Relaxed structures: amorphous Ta67W33 oxide

A learned potential made each cell by melting and quenching, and DFT then relaxed it at 0 K.

A cell of the glass, with its volume free (O72Ta18W9), relaxed in r2SCAN+rVV10:
99
Lattice="11.2399 0 0 0 11.2399 0 0 0 11.2399" pbc="T T T"
O 0.239 4.735 0.146
O 7.37 7.737 0.343
O 10.171 0.466 0.465
O 1.399 6.999 0.49
O 2.718 3.062 0.617
O 5.486 3.737 0.572
O 3.915 10.706 0.711
Ta 2.867 1.201 0.75
Ta 7.373 3.437 0.886
W 0.199 10.543 1.204
O 4.958 8.093 1.267
O 7.402 5.368 1.358
O 1.771 9.307 1.536
Ta 0.84 5.557 1.72
W 6.411 6.881 1.667
O 1.332 0.65 1.816
O 9.04 3.389 1.816
Ta 3.595 9.304 1.824
O 5.025 5.787 2.234
O 4.074 1.43 2.307
O 2.492 5.236 2.379
O 6.679 2.687 2.549
O 10.629 9.828 2.555
O 11.194 4.313 2.939
O 0.032 6.998 2.867
O 7.095 7.468 3.186
Ta 5.191 2.212 3.531
O 3.711 10.193 3.48
W 9.736 3.481 3.625
O 7.274 10.011 3.56
O 9.753 1.635 3.66
O 3.441 7.551 3.733
Ta 3.901 5.576 3.824
O 4.093 3.634 3.995
O 8.444 4.669 4.206
W 11.134 8.055 4.352
O 9.466 8.542 4.596
O 1.312 9.192 4.559
O 1.191 1.019 4.661
O 5.828 0.973 4.811
O 5.5 5.731 4.841
W 7.126 8.801 4.765
Ta 3.3 9.084 4.992
O 5.361 8.703 5.101
O 6.533 3.307 5.35
O 10.503 3.28 5.294
O 2.591 5.544 5.28
Ta 10.87 1.259 5.362
Ta 7.219 5.317 5.663
O 0.281 6.954 5.712
O 7.692 7.09 5.661
O 8.447 1.096 6.116
O 10.401 10.717 6.114
W 6.806 1.777 6.308
O 7.595 9.764 6.282
O 3.639 10.3 6.393
O 2.579 8.06 6.655
Ta 1.906 6.121 6.913
O 8.466 4.694 7.018
O 0.152 1.636 7.232
O 5.483 0.942 7.27
O 6.078 5.41 7.364
Ta 8.992 10.465 7.357
O 1.271 4.463 7.55
O 7.172 2.752 7.827
O 3.58 6.024 7.851
O 1.518 10.526 8.048
O 2.583 1.617 8.061
Ta 3.238 9.437 8.126
O 4.783 8.239 8.301
O 9.195 8.872 8.303
O 7.887 0.169 8.586
W 5.285 6.479 8.56
W 0.84 0.831 8.732
Ta 4.268 1.393 8.656
W 8.551 3.843 8.722
O 0.827 6.6 8.738
O 4.661 3.311 8.829
O 10.393 0.027 9.03
O 10.083 4.757 9.038
O 7.037 7.197 9.03
O 4.149 10.755 9.099
O 9.258 2.289 9.239
Ta 0.761 4.445 9.446
O 0.638 2.613 9.553
O 2.28 8.61 9.584
O 2.543 4.81 10.02
Ta 8.389 8.169 9.976
O 7.609 4.269 10.179
O 4.976 5.718 10.158
Ta 0.696 7.792 10.242
Ta 8.8 0.548 10.295
O 9.969 7.288 10.384
O 1.682 0.543 10.475
O 4.244 1.703 10.581
Ta 4.081 3.808 10.575
O 8.325 9.967 10.654
O 0.013 9.469 10.934
O 7.624 1.711 11.218

A cell of the glass, with its volume free (O72Ta18W9), relaxed in r2SCAN+rVV10:
99
Lattice="11.838 0 0 0 11.838 0 0 0 11.838" pbc="T T T"
O 0.423 8.234 0.245
O 6.185 7.033 0.26
Ta 10.489 8.911 0.282
O 5.88 0.499 0.429
O 3.743 2.482 0.623
O 8.809 8.163 0.634
O 6.218 3.344 1.12
Ta 6.945 8.637 1.112
O 8.127 1.508 1.363
O 4.386 5.333 1.466
O 2.573 9.198 1.634
O 7.568 10.464 1.738
W 4.576 3.565 1.829
O 5.13 8.899 1.769
O 10.998 9.138 2.241
Ta 8.077 0.182 2.633
O 2.533 3.253 2.652
O 7.342 8.039 2.927
W 3.751 8.411 3.022
O 2.769 7.01 3.067
O 9.783 11.43 3.326
O 4.823 3.006 3.498
O 3.538 0.624 3.636
O 9.022 2.014 3.722
W 10.991 10.153 3.735
O 6.763 0.452 3.884
W 2.77 2.213 4.062
O 5.094 7.763 4.147
O 3.136 9.759 4.078
O 0.584 11.136 4.263
O 1.038 1.918 4.416
Ta 6.862 8.425 4.715
O 7.903 10.043 4.758
O 7.313 3.9 4.897
O 10.523 9.217 5.075
O 5.565 10.023 5.122
W 8.493 2.713 5.242
Ta 3.854 11.149 5.287
O 3.231 3.325 5.526
O 8.375 7.352 5.484
Ta 6.902 11.451 5.747
O 2.591 0.653 5.938
Ta 0.644 0.484 5.953
O 10.64 1.023 6.044
O 5.205 0.359 6.166
O 7.77 1.341 6.21
O 9.814 3.521 6.307
O 6.283 7.6 6.61
O 3.25 10.024 6.629
O 0.667 10.752 6.946
W 3.285 4.175 7.148
O 4.435 5.541 7.099
W 8.258 6.977 7.296
O 0.476 8.182 7.338
O 7.371 10.531 7.336
O 0.707 1.878 7.425
O 1.738 4.825 7.428
Ta 10.726 2.34 7.552
O 7.773 5.368 7.587
Ta 1.873 9.452 7.835
O 10.033 6.994 7.864
O 3.089 7.853 7.867
Ta 4.871 7.41 7.981
O 3.71 3.041 8.491
O 9.691 1.225 8.594
O 7.748 8.012 8.741
O 5.39 9.062 8.664
W 11.547 7.568 8.93
O 2.385 11.009 8.883
O 10.689 3.681 9.036
Ta 7.125 9.869 9.115
O 8.974 10.42 9.425
O 6.018 11.464 9.396
O 0.363 6.104 9.472
O 5.138 6.5 9.604
O 1.192 8.787 9.631
O 11.711 11.825 9.635
Ta 9.846 0.04 10.199
Ta 1.647 0.242 10.207
O 1.822 2.168 10.343
O 10.463 8.28 10.254
O 5.641 2.422 10.421
Ta 3.703 2.675 10.469
O 3.713 0.618 10.569
O 8.174 0.814 10.701
W 10.148 3.425 10.786
O 3.863 4.536 10.828
O 8.336 3.483 11.038
Ta 5.136 11.172 11
O 6.641 9.693 11.14
O 3.834 9.823 11.085
O 10.622 1.773 11.278
Ta 4.58 6.232 11.431
O 3.128 7.322 11.495
Ta 7.055 2.024 11.635
Ta 2.13 9.052 11.718
O 1.483 10.934 11.662
O 10.885 4.564 11.818
O 10.274 10.729 11.776

A cell of the glass, with its volume free (O72Ta18W9), relaxed in r2SCAN+rVV10:
99
Lattice="11.4216 0 0 0 11.4216 0 0 0 11.4216" pbc="T T T"
O 7.81 3.449 0.06
O 6.514 9.084 0.098
O 9.187 8.894 0.343
O 8.871 5.912 0.386
O 3.009 7.007 0.417
W 7.747 7.824 0.424
O 9.429 1.709 0.885
O 4.97 2.84 0.889
O 1.612 10.513 0.853
O 6.327 5.268 1.033
O 6.924 1.096 1.129
Ta 10.701 5.46 1.099
O 4.306 10.228 1.057
O 0.265 1.876 1.59
O 0.985 6.176 1.849
O 3.023 1.082 2.03
O 3.882 5.263 2.135
O 7.217 7.379 2.071
W 2.624 6.887 2.242
Ta 2.953 10.588 2.319
Ta 6.289 2.334 2.368
O 10.314 4.073 2.381
O 9.954 6.73 2.448
O 4.709 7.447 2.438
W 5.722 5.947 2.535
O 2.363 8.622 2.649
Ta 9.887 2.218 2.699
O 1.882 3.79 2.765
O 8.033 2.719 3.015
O 9.578 0.3 3.086
Ta 1.666 1.932 3.083
O 5.4 3.99 3.341
O 1.301 11.294 3.333
O 10.693 9.28 3.612
O 5.674 1.189 3.658
Ta 3.47 4.193 3.884
O 2.694 6.132 4
O 4.005 10.637 3.983
O 11.31 1.817 4.087
Ta 9.976 7.56 4.067
O 6.656 6.122 4.159
Ta 10.954 11.041 4.16
O 3.03 2.381 4.412
O 8.229 8.295 4.484
O 0.248 7.115 4.842
Ta 5.465 11.247 5.071
W 6.644 7.698 5.309
O 6.104 9.51 5.319
O 4.802 7.319 5.421
O 9.517 6.239 5.489
O 7.307 0.396 5.583
O 0.979 10.419 5.602
O 11.35 4.17 5.67
O 3.838 4.684 5.684
O 9.879 11.035 5.733
W 11.192 5.782 6.198
Ta 3.424 6.416 6.397
O 1.605 6.065 6.622
O 4.743 0.266 6.762
O 2.859 8.474 6.759
W 8.657 0.439 6.892
O 9.239 2.029 6.905
O 7.159 7.296 6.872
W 1.431 9.524 7.047
O 5.75 2.673 7.381
O 0.085 8.432 7.435
O 10.827 5.908 8.036
O 7.197 0.534 8.134
O 4.011 6.11 8.116
W 5.459 1.245 8.272
O 1.556 10.749 8.342
O 9.507 10.816 8.293
O 8.654 4.726 9.161
O 4.002 1.98 9.318
O 1.762 7.168 9.282
Ta 11.166 7.339 9.278
O 9.445 8.185 9.278
O 5.26 10.944 9.503
O 9.544 1.986 9.904
O 5.942 4.552 9.855
Ta 3.353 6.539 9.94
O 6.325 1.991 9.998
O 4.697 7.875 9.96
O 0.142 9.219 10.021
Ta 9.627 9.999 10.003
O 2.928 9.805 10.24
O 1.283 1.322 10.398
O 7.154 6.87 10.386
Ta 4.7 3.293 10.533
O 3.371 4.66 10.454
W 7.667 4.984 10.515
Ta 1.298 10.776 10.473
O 8.113 11.033 10.558
Ta 4.757 9.657 10.675
Ta 7.951 1.463 10.911
O 11.173 6.523 10.926
O 10.777 11.301 10.895
Ta 11.062 2.036 11.102
O 11.128 3.918 11.336

A cell of the glass, with its volume free (O72Ta18W9), relaxed in r2SCAN+rVV10:
99
Lattice="11.3975 0 0 0 11.3975 0 0 0 11.3975" pbc="T T T"
O 4.868 1.463 0.36
O 6.671 10.955 0.436
W 7.495 7.958 0.685
W 1.725 11.369 0.781
Ta 9.833 3.841 0.868
O 3.165 3.845 1.119
O 11.32 8.347 1.131
O 5.901 8.379 1.081
O 7.696 4.169 1.283
Ta 3.564 5.623 1.413
O 8.685 9.171 1.407
O 3.124 10.571 1.401
O 1.769 6.336 1.477
W 5.849 0.506 1.605
O 10.262 5.476 1.665
O 0.084 10.944 1.66
O 5.47 5.665 1.87
O 7.843 6.736 2.031
O 9.818 2.417 2.07
O 7.129 1.557 2.274
Ta 10.305 9.604 2.358
O 1.798 1.279 2.457
Ta 0.271 6.524 2.646
O 4.413 1.377 2.835
Ta 7.021 5.142 2.798
O 5.646 10.479 2.895
O 9.126 11.184 2.947
O 3.421 5.603 3.335
O 10.273 7.821 3.33
Ta 8.812 1.507 3.524
W 2.922 1.325 3.846
O 1.249 7.717 3.844
O 8.27 3.752 3.863
O 0.376 5.137 3.927
O 5.697 4.319 4.039
O 11.065 10.016 4.138
O 7.665 6.131 4.433
O 3.042 3.003 4.483
O 6.635 8.54 4.481
W 5.201 9.944 4.606
O 3.919 11.29 4.707
O 10.236 1.441 4.844
Ta 4.066 4.732 4.865
O 4.03 8.626 4.933
O 1.565 0.575 5.024
O 7.573 1.194 5.007
Ta 0.025 8.249 5.239
O 9.297 8.452 5.542
Ta 8.192 4.598 5.643
Ta 11.313 11.335 5.637
O 4.814 6.319 5.742
W 7.731 7.709 5.726
O 2.425 5.487 5.795
O 10.91 6.574 5.929
O 6.177 10.632 5.923
Ta 0.622 4.979 5.951
O 0.694 3.098 6.247
O 9.878 4.108 6.288
O 1.794 7.914 6.296
O 9.177 10.886 6.266
O 6.898 3.666 6.469
O 0.203 9.681 6.507
W 3.476 7.406 6.578
W 7.73 0.361 6.738
O 4.312 3.747 6.677
O 8.079 6.177 6.773
O 7.062 8.538 7.147
O 5.992 1.436 7.265
Ta 10.568 2.484 7.294
O 11.306 0.773 7.364
O 8.71 1.772 7.455
O 4.174 8.737 7.536
W 5.539 3.058 7.768
O 0.719 5.23 7.882
O 3.416 6.424 8.151
O 7.236 10.799 8.263
O 10.976 3.171 8.922
O 6.597 4.086 8.913
O 5.829 7.291 9.019
Ta 6.485 9.087 9.013
O 4.435 2.521 9.149
Ta 3.966 7.688 9.597
O 10.548 8.719 9.609
Ta 0.736 4.619 9.69
O 2.183 8.276 9.654
O 4.864 9.431 9.914
O 2.47 4.041 9.972
O 7.724 8.777 10.344
O 0.397 6.3 10.428
O 8.809 3.746 10.589
Ta 0.488 8.276 10.606
Ta 7.076 4.541 10.737
Ta 3.721 2.804 10.941
O 1.197 10.233 10.911
O 7.383 6.337 10.954
O 2.293 1.439 11.185
O 5.327 3.959 11.159
O 3.918 6.654 11.187
O 0.029 3.709 11.333

A cell of the glass, with its volume free (O72Ta18W9), relaxed in r2SCAN+rVV10:
99
Lattice="11.4903 0 0 0 11.4903 0 0 0 11.4903" pbc="T T T"
Ta 3.08 1.798 0.147
O 9.159 2.21 0.274
O 7.594 7.91 0.299
O 6.486 0.994 0.552
Ta 11.325 2.358 0.577
O 8.396 5.29 0.898
O 3.139 8.335 0.892
O 3.87 0.297 1.111
Ta 8.835 7.077 1.522
Ta 5.52 11.005 1.539
O 3.832 2.865 1.763
O 9.663 8.846 1.762
O 1.497 1.64 1.907
O 7.38 10.288 1.981
O 9.749 0.379 2.161
O 4.72 6.608 2.261
O 10.645 2.722 2.381
O 1.094 4.244 2.537
O 4.833 9.536 2.631
O 10.373 6.364 2.675
O 1.827 7.047 2.751
Ta 9.027 10.258 2.819
W 2.417 2.924 2.885
Ta 3.535 8.213 2.865
O 5.727 0.635 3.136
O 7.826 7.266 3.154
O 6.169 4.532 3.272
Ta 0.547 5.876 3.287
Ta 9.558 1.742 3.567
O 11.128 10.231 3.612
O 3.279 4.646 3.735
O 2.273 9.424 3.685
W 4.744 5.626 3.817
O 8.312 3.109 3.874
O 8.173 0.336 4.138
O 2.691 2.252 4.432
O 4.079 7.295 4.499
O 8.794 9.197 4.485
W 0.873 9.924 4.823
Ta 6.299 0.58 4.883
Ta 7.066 4.102 4.991
O 8.222 5.625 4.97
W 8.311 7.505 5.015
O 10.59 1.422 5.066
O 0.462 5.606 5.127
O 1.695 0.094 5.213
O 4.447 0.273 5.418
O 0.445 8.2 5.371
O 6.354 2.337 5.532
O 5.557 5.245 5.512
O 6.538 10.477 5.986
O 6.925 7.882 6.052
O 9.704 7.327 6.158
O 11.047 10.547 6.209
O 2.35 9.622 6.411
Ta 3.022 0.03 6.632
Ta 0.03 6.729 6.683
O 8.261 3.782 6.752
O 8.67 0.509 6.889
W 10.373 0.617 6.895
O 4.548 7.867 7.043
Ta 5.837 9.219 7.19
O 10.759 2.479 7.35
O 10.82 5.084 7.434
O 1.823 7.009 7.358
O 4.009 1.607 7.61
O 4.303 10.298 7.725
W 9.556 3.775 7.949
Ta 2.901 8.454 7.882
O 1.666 0.454 7.969
O 5.652 3.859 8.134
O 11.053 7.589 8.421
O 10.715 0.076 8.634
W 5.153 2.353 8.762
O 6.658 9.052 8.847
O 1.85 9.553 9.045
O 6.546 1.225 9.074
O 9.049 2.577 9.254
O 9.033 5.073 9.301
O 3.74 7.66 9.544
Ta 0.896 11.199 9.608
O 9.092 8.688 9.778
W 10.745 8.096 10.138
O 4.282 2.578 10.367
O 2.416 0.427 10.512
O 1.07 7.178 10.587
Ta 7.349 9.374 10.595
O 11.425 9.687 10.635
O 8.231 11.036 10.614
O 7.114 3.319 10.739
Ta 7.711 1.425 10.759
O 11.43 0.843 10.998
Ta 8.829 4.145 10.971
W 2.801 7.175 11.029
O 10.757 3.969 11.223
O 1.591 2.905 11.329
O 5.734 9.964 11.36
O 3.231 5.583 11.474
O 10.176 6.997 11.45

A cell of the glass, with its volume free (O72Ta18W9), relaxed in r2SCAN+rVV10:
99
Lattice="11.6997 0 0 0 11.6997 0 0 0 11.6997" pbc="T T T"
O 4.18 5.828 0.104
O 1.311 5.608 0.249
O 8.886 3.491 0.308
Ta 0.868 3.643 0.307
O 1.59 1.705 0.399
O 8.734 6.299 0.535
Ta 0.43 7.424 0.708
W 5.629 0.708 0.911
O 10.1 11.651 0.866
Ta 9.872 4.828 1.318
O 5.376 7.871 1.254
O 11.642 9.144 1.339
O 3.648 0.283 1.375
Ta 2.914 5.673 1.428
O 5.76 10.639 1.393
O 2.4 3.851 1.558
O 11.348 3.605 1.78
O 11.014 6.369 1.787
O 2.107 7.392 1.759
O 6.114 1.689 2.232
Ta 10.963 10.682 2.21
O 1.234 11.147 2.216
Ta 5.498 9.109 2.618
O 9.141 4.718 3.139
Ta 2.799 11.521 3.098
O 3.736 5.64 3.157
O 9.749 9.74 3.222
O 7.189 9.513 3.281
O 3.91 10.052 3.277
O 11.011 0.295 3.7
O 3.576 1.463 3.975
O 8.5 7.268 3.965
O 6.465 5.459 4.066
O 5.164 7.863 4.071
W 8.199 5.611 4.421
Ta 4.66 6.182 4.67
W 8.406 9.648 4.775
O 1.774 11.458 4.774
O 4.535 4.039 5.061
O 8.299 11.478 5.05
O 8.1 3.434 5.263
Ta 0.116 0.425 5.355
W 4.424 2.314 5.352
O 6.062 1.589 5.493
O 0.902 8.463 5.605
Ta 8.138 1.686 5.777
O 3.196 6.673 5.805
O 9.881 9.143 5.826
O 10.131 1.689 5.933
O 0.818 2.117 5.868
O 7.239 9.029 5.87
O 8.533 6.004 6.175
O 10.612 4.58 6.645
O 5.482 6.206 6.569
O 11.477 10.854 6.691
W 11.533 8.897 6.843
O 3.555 2.239 6.883
W 11.265 2.992 7.051
O 10.838 7.245 7.443
O 7.855 1.538 7.574
W 3.977 6.558 7.558
Ta 9.38 6.019 7.885
O 1.062 3.423 8.003
O 2.946 5.172 7.979
O 3.374 8.176 8.098
O 7.398 5.189 8.215
O 0.974 9.162 8.307
O 10.336 2.368 8.411
Ta 2.839 3.266 8.809
O 5.59 0.489 8.952
O 4.787 3.65 8.962
O 9.725 4.708 9.141
O 8.799 7.326 9.099
O 5.069 6.337 9.162
Ta 7.221 0.926 9.367
O 2.694 1.447 9.372
O 8.228 10.954 9.427
W 6.348 4.499 9.454
Ta 2.42 9.067 9.667
O 7.307 2.971 9.774
O 11.021 10.777 9.978
Ta 9.889 3.189 10.377
O 2.292 3.825 10.423
O 4.169 8.573 10.447
O 9.246 1.289 10.453
O 2.45 10.718 10.598
O 11.561 2.478 10.697
O 1.579 7.965 10.768
O 6.96 8.036 10.812
W 9.559 11.148 10.765
O 6.536 5.383 10.971
Ta 5.32 7.238 11.035
O 10.789 7.532 10.984
Ta 8.907 7.679 10.984
Ta 2.842 0.819 11.159
O 10.912 4.698 11.285
O 6.978 0.681 11.398
O 4.568 1.673 11.352
O 9.019 9.515 11.552
